Relaxed structures: P21/c Ca3WO6(10-1) on Fd-3m Ge(110)

1 cell of Ca3WO6(10-1) on 2 of Ge(110), with [010] along [001]; the film is strained by +0.4% and −2.6% in the plane and +1.2% along its normal. The learned potential PET-MAD placed the film on the substrate, for up to three pairs of terminations. DFT then relaxed up to 6 Å on each side of the interface, with the rest of the substrate held and the rest of the film rigid, and the same atoms of each slab alone.

The interface (21 Ca, 44 Ge, 4 H, 42 O and 7 W atoms), relaxed in r2SCAN+rVV10:
118
Lattice="0 5.658 0 -8.0016 0 0 0 0 56" pbc="T T F"
H -7.991 1.942 7.191
H -3.99 1.942 7.191
H -6 5.136 7.188
H -1.999 5.136 7.188
Ge -7.998 2.852 8.433
Ge -3.997 2.852 8.433
Ge -5.997 4.229 8.433
Ge -1.997 4.229 8.433
Ge -5.998 0.001 10.405
Ge -1.997 0.001 10.405
Ge -7.998 1.418 10.404
Ge -3.997 1.418 10.404
Ge -8 2.829 12.407
Ge -3.999 2.829 12.407
Ge -5.999 4.246 12.407
Ge -1.998 4.246 12.407
Ge -6.001 0 14.408
Ge -2 0 14.408
Ge -4.001 1.415 14.408
Ge 0 1.415 14.408
Ge -4.001 2.829 16.408
Ge 0 2.829 16.408
Ge -6.001 4.244 16.408
Ge -2 4.244 16.408
Ge -6.001 0 18.408
Ge -2 0 18.408
Ge -4.001 1.415 18.408
Ge 0 1.415 18.408
Ge -4.001 2.829 20.409
Ge 0 2.829 20.409
Ge -6.001 4.244 20.409
Ge -2 4.244 20.409
Ge -6.001 0 22.409
Ge -2 0 22.409
Ge -4.001 1.415 22.409
Ge 0 1.415 22.409
Ge -4.011 2.821 24.43
Ge -0.006 2.856 24.389
Ge -5.995 4.256 24.408
Ge -2.022 4.25 24.416
Ge -0.014 1.395 26.339
Ge -6.022 5.636 26.429
Ge -2.005 5.651 26.427
Ge -4.013 1.406 26.457
Ge -0.067 2.871 28.268
Ge -3.994 3.115 28.271
Ge -6.092 4.42 28.553
Ge -1.962 4.496 28.584
O -0.103 1.87 29.854
O -3.923 2.265 30.092
Ca -6.084 1.056 30.588
Ca -1.999 1.078 30.872
Ca -0.037 3.781 31.107
O -5.864 3.243 31.416
W -4.061 3.625 31.495
O -4.174 5.443 31.64
O -2.203 3.401 31.684
O -7.459 5.642 32.252
O -7.847 2.561 33.103
O -4.168 3.012 33.211
O -1.848 0.889 33.265
Ca -4.021 0.792 33.933
W -0.03 0.847 33.861
Ca -6.256 3.91 33.93
Ca -1.972 3.294 34.105
O -6.197 0.604 34.478
O -0.433 4.862 34.828
O -3.502 4.721 35.251
O -0.413 1.799 35.51
O -3.442 2.042 35.798
O -5.793 3.336 36.085
Ca -1.96 0.486 36.646
Ca -8.001 3.625 36.733
W -4.001 3.627 36.733
Ca -6.038 1.107 36.82
O -2.207 3.915 37.379
O -4.557 5.212 37.67
O -7.586 5.451 37.956
O -4.435 2.623 38.303
O -7.454 2.382 38.592
O -1.811 1.088 38.88
Ca -5.974 3.94 39.44
Ca -4.019 0.799 39.528
W -0.018 0.797 39.526
Ca -2.061 3.314 39.612
O -6.224 0.51 40.172
O -0.581 4.869 40.459
O -3.598 4.633 40.752
O -0.447 1.799 41.096
O -3.476 2.042 41.384
O -5.827 3.336 41.67
Ca -1.994 0.486 42.232
W -4.035 3.627 42.319
Ca -0.033 3.625 42.319
Ca -6.072 1.107 42.406
O -2.241 3.915 42.965
O -4.591 5.212 43.256
O -7.62 5.451 43.541
O -4.485 2.585 43.849
O -7.453 2.376 44.131
O -1.831 1.083 44.464
Ca -6.021 3.983 44.859
Ca -4.012 0.798 45.126
Ca -1.917 3.333 45.132
W -0.047 0.818 45.166
O -6.247 0.472 45.79
O -3.775 4.396 46.129
O -0.607 4.943 46.115
O -0.446 2.031 46.552
O -3.717 1.922 47.033
W -3.903 3.696 47.814
Ca -5.917 0.932 48.055
Ca -1.867 0.963 48.171
O -5.682 3.276 48.177
Ca -0.014 3.875 48.159
O -2.275 3.313 48.613
O -3.98 5.332 48.648
O -7.867 0.265 48.811

The strained slab of P21/c Ca3WO6(10-1) alone (21 Ca, 42 O and 7 W atoms), relaxed in r2SCAN+rVV10:
70
Lattice="0 5.658 0 -8.0016 0 0 0 0 32" pbc="T T F"
O -0.235 1.369 6.734
O -4.127 1.96 6.89
O -5.821 3.993 6.934
O -2.415 4.017 7.334
Ca -6.242 0.675 7.392
Ca -0.08 3.411 7.361
Ca -2.188 0.703 7.46
W -4.189 3.595 7.715
O -4.36 5.367 8.511
O -7.66 5.228 8.988
O -7.419 2.308 9.39
O -4.304 2.895 9.401
O -1.83 1.184 9.73
Ca -4.077 0.843 10.405
W -0.037 0.808 10.363
Ca -6.161 3.953 10.386
Ca -2.08 3.32 10.665
O -6.256 0.534 11.069
O -0.647 4.917 11.404
O -3.6 4.713 11.674
O -0.461 1.84 11.982
O -3.491 2.083 12.27
O -5.841 3.377 12.557
Ca -2.009 0.526 13.118
W -4.05 3.668 13.205
Ca -0.048 3.666 13.205
Ca -6.087 1.148 13.292
O -2.256 3.956 13.851
O -4.606 5.252 14.142
O -7.635 5.492 14.428
O -4.484 2.664 14.775
O -7.502 2.422 15.064
O -1.859 1.129 15.352
Ca -6.023 3.98 15.912
Ca -4.068 0.84 16
W -0.066 0.838 15.998
Ca -2.109 3.354 16.084
O -6.273 0.551 16.644
O -0.629 4.91 16.931
O -3.647 4.674 17.224
O -0.495 1.84 17.568
O -3.525 2.083 17.856
O -5.875 3.377 18.142
Ca -2.043 0.526 18.704
W -4.084 3.668 18.791
Ca -0.082 3.666 18.791
Ca -6.121 1.148 18.878
O -2.29 3.956 19.437
O -4.64 5.252 19.728
O -7.669 5.492 20.013
O -4.534 2.626 20.321
O -7.501 2.417 20.603
O -1.88 1.124 20.936
Ca -6.069 4.024 21.331
Ca -4.06 0.839 21.598
W -0.095 0.858 21.638
Ca -1.966 3.374 21.604
O -6.296 0.513 22.262
O -3.824 4.436 22.601
O -0.656 4.984 22.587
O -0.495 2.071 23.024
O -3.766 1.963 23.505
W -3.951 3.737 24.286
Ca -5.966 0.973 24.527
Ca -1.916 1.004 24.643
O -5.731 3.317 24.649
Ca -0.063 3.916 24.631
O -2.323 3.354 25.085
O -4.028 5.372 25.12
O -7.915 0.306 25.283

The interface (21 Ca, 44 Ge, 4 H, 42 O and 7 W atoms), relaxed in r2SCAN+rVV10:
118
Lattice="0 5.658 0 -8.0016 0 0 0 0 56" pbc="T T F"
H -7.991 1.942 6.973
H -3.99 1.942 6.973
H -6 5.136 6.97
H -1.999 5.136 6.97
Ge -7.998 2.852 8.215
Ge -3.997 2.852 8.215
Ge -5.997 4.229 8.215
Ge -1.997 4.229 8.215
Ge -5.998 0.001 10.187
Ge -1.997 0.001 10.187
Ge -7.998 1.418 10.186
Ge -3.997 1.418 10.186
Ge -8 2.829 12.189
Ge -3.999 2.829 12.189
Ge -5.999 4.246 12.189
Ge -1.998 4.246 12.189
Ge -6.001 0 14.19
Ge -2 0 14.19
Ge -4.001 1.415 14.19
Ge 0 1.415 14.19
Ge -4.001 2.829 16.19
Ge 0 2.829 16.19
Ge -6.001 4.244 16.19
Ge -2 4.244 16.19
Ge -6.001 0 18.19
Ge -2 0 18.19
Ge -4.001 1.415 18.19
Ge 0 1.415 18.19
Ge -4.001 2.829 20.191
Ge 0 2.829 20.191
Ge -6.001 4.244 20.191
Ge -2 4.244 20.191
Ge -6.001 0 22.191
Ge -2 0 22.191
Ge -4.001 1.415 22.191
Ge 0 1.415 22.191
Ge -0.013 2.811 24.19
Ge -3.997 2.862 24.165
Ge -6.029 4.248 24.216
Ge -1.978 4.25 24.198
Ge -3.953 1.311 26.051
Ge -6.053 0.087 26.186
Ge -0.042 1.496 26.25
Ge -1.967 5.586 26.255
Ge -3.982 2.838 27.899
Ge -6.011 4.169 28.051
Ge -0.089 2.738 28.363
Ge -1.967 4.335 28.397
O -4.544 1.869 29.452
O -5.369 4.82 29.741
O -7.172 0.664 30.582
Ca -1.411 0.907 30.572
W -5.358 0.857 30.838
Ca -3.716 3.772 30.905
Ca -7.32 3.981 31.071
O -3.525 0.465 31.374
O -5.634 2.47 31.782
O -0.902 2.513 32.061
O -5.686 5.426 32.452
O -0.895 5.108 32.578
O -3.175 3.74 33.101
Ca -7.426 1.001 33.473
W -1.356 3.539 33.614
Ca -3.367 0.408 33.682
Ca -5.372 3.59 33.745
O -7.537 3.283 34.233
O -1.823 1.921 34.543
O -4.836 1.758 34.878
O -1.713 4.567 35.191
O -4.742 4.809 35.479
O -7.093 0.446 35.766
Ca -3.26 3.253 36.327
W -5.301 0.737 36.414
Ca -1.299 0.735 36.414
Ca -7.338 3.875 36.501
O -3.507 1.025 37.06
O -5.857 2.321 37.351
O -0.885 2.561 37.637
O -5.735 5.391 37.984
O -0.752 5.149 38.273
O -3.111 3.855 38.561
Ca -7.274 1.049 39.121
Ca -5.319 3.567 39.209
W -1.318 3.565 39.207
Ca -3.361 0.423 39.292
O -7.524 3.278 39.853
O -1.881 1.978 40.14
O -4.898 1.743 40.433
O -1.747 4.567 40.777
O -4.776 4.809 41.065
O -7.127 0.446 41.351
Ca -3.294 3.253 41.913
W -5.335 0.737 42
Ca -1.333 0.735 42
Ca -7.372 3.875 42.087
O -3.541 1.025 42.646
O -5.891 2.321 42.937
O -0.919 2.561 43.222
O -5.777 5.368 43.528
O -0.79 5.164 43.951
O -3.097 3.855 44.215
Ca -5.299 3.537 44.696
Ca -7.169 1.014 44.835
W -1.293 3.542 44.802
Ca -3.469 0.447 44.901
O -7.489 3.28 45.364
O -1.837 1.899 45.698
O -4.967 1.76 45.971
O -4.902 4.822 46.526
O -1.666 4.367 46.557
O -7.173 0.547 47.07
Ca -3.561 3.194 47.277
Ca -1.329 0.66 47.466
Ca -6.907 3.889 47.469
W -5.277 0.746 47.787
O -3.426 0.972 48.09
O -5.621 2.393 48.476
O -5.745 5.241 49.038

The strained slab of P21/c Ca3WO6(10-1) alone (21 Ca, 42 O and 7 W atoms), relaxed in r2SCAN+rVV10:
70
Lattice="0 5.658 0 -8.0016 0 0 0 0 33.6" pbc="T T F"
O -4.886 1.892 6.965
O -5.027 4.752 7.541
O -7.218 0.539 7.945
W -5.365 0.743 8.226
Ca -1.325 0.824 8.533
Ca -3.734 3.249 8.527
Ca -7.081 3.958 8.728
O -3.47 0.943 8.943
O -0.976 2.774 9.448
O -5.732 2.34 9.479
O -5.673 5.395 10.046
O -0.809 5.25 10.302
O -3.157 3.865 10.639
Ca -7.175 1.049 11.097
Ca -3.479 0.474 11.174
W -1.354 3.607 11.203
Ca -5.346 3.616 11.309
O -7.549 3.295 11.786
O -1.855 1.984 12.058
O -4.872 1.785 12.476
O -1.725 4.587 12.782
O -4.754 4.83 13.07
O -7.104 0.466 13.357
Ca -3.272 3.274 13.918
W -5.313 0.757 14.005
Ca -1.311 0.755 14.005
Ca -7.35 3.895 14.092
O -3.519 1.045 14.651
O -5.869 2.341 14.941
O -0.896 2.581 15.227
O -5.747 5.411 15.575
O -0.764 5.17 15.864
O -3.123 3.876 16.152
Ca -7.286 1.069 16.712
Ca -5.331 3.587 16.8
W -1.329 3.585 16.797
Ca -3.372 0.443 16.883
O -7.536 3.298 17.444
O -1.892 1.999 17.731
O -4.91 1.763 18.023
O -1.759 4.587 18.368
O -4.788 4.83 18.656
O -7.139 0.466 18.942
Ca -3.306 3.274 19.504
W -5.347 0.757 19.59
Ca -1.345 0.755 19.591
Ca -7.384 3.895 19.678
O -3.553 1.045 20.236
O -5.903 2.341 20.527
O -0.931 2.581 20.813
O -5.789 5.388 21.119
O -0.802 5.184 21.542
O -3.109 3.875 21.806
Ca -5.311 3.557 22.287
Ca -7.181 1.034 22.426
W -1.304 3.562 22.393
Ca -3.481 0.468 22.492
O -7.5 3.3 22.954
O -1.849 1.919 23.289
O -4.979 1.78 23.561
O -1.678 4.387 24.147
O -4.914 4.842 24.117
O -7.185 0.567 24.661
Ca -3.573 3.215 24.868
Ca -1.341 0.681 25.057
Ca -6.918 3.909 25.06
W -5.289 0.766 25.378
O -3.438 0.992 25.681
O -5.633 2.413 26.067
O -5.757 5.261 26.629
